Relaxed crystal structures

MgCdS2 (F-43m), relaxed in r2SCAN:
{"group": "F-43m", "cell": {"a": 11.54}, "sites": [["Cd", "16e", 0.1262, 0.1262, 0.1262], ["Mg", "16e", 0.6242, 0.6242, 0.6242], ["S", "4a", 0, 0, 0], ["S", "4b", 0.5, 0.5, 0.5], ["S", "24g", -0.0068, 0.25, 0.25]]}

MgCdS2 (P213), relaxed in r2SCAN:
{"group": "P2_13", "cell": {"a": 7.06}, "sites": [["Cd", "4a", 0.1574, 0.1574, 0.1574], ["Mg", "4a", 0.8468, 0.8468, 0.8468], ["S", "4a", 0.6502, 0.6502, 0.6502], ["S", "4a", 0.3634, 0.3634, 0.3634]]}

CaCdS2 (F-43m), relaxed in r2SCAN:
{"group": "F-43m", "cell": {"a": 12.166}, "sites": [["Cd", "16e", 0.1258, 0.1258, 0.1258], ["Ca", "16e", 0.6246, 0.6246, 0.6246], ["S", "4a", 0, 0, 0], ["S", "4b", 0.5, 0.5, 0.5], ["S", "24g", 0.0085, 0.25, 0.25]]}

CdBeS2 (F-43m), relaxed in r2SCAN:
{"group": "F-43m", "cell": {"a": 10.812}, "sites": [["Cd", "16e", 0.1294, 0.1294, 0.1294], ["Be", "16e", 0.6297, 0.6297, 0.6297], ["S", "4a", 0, 0, 0], ["S", "4b", 0.5, 0.5, 0.5], ["S", "24g", -0.0261, 0.25, 0.25]]}
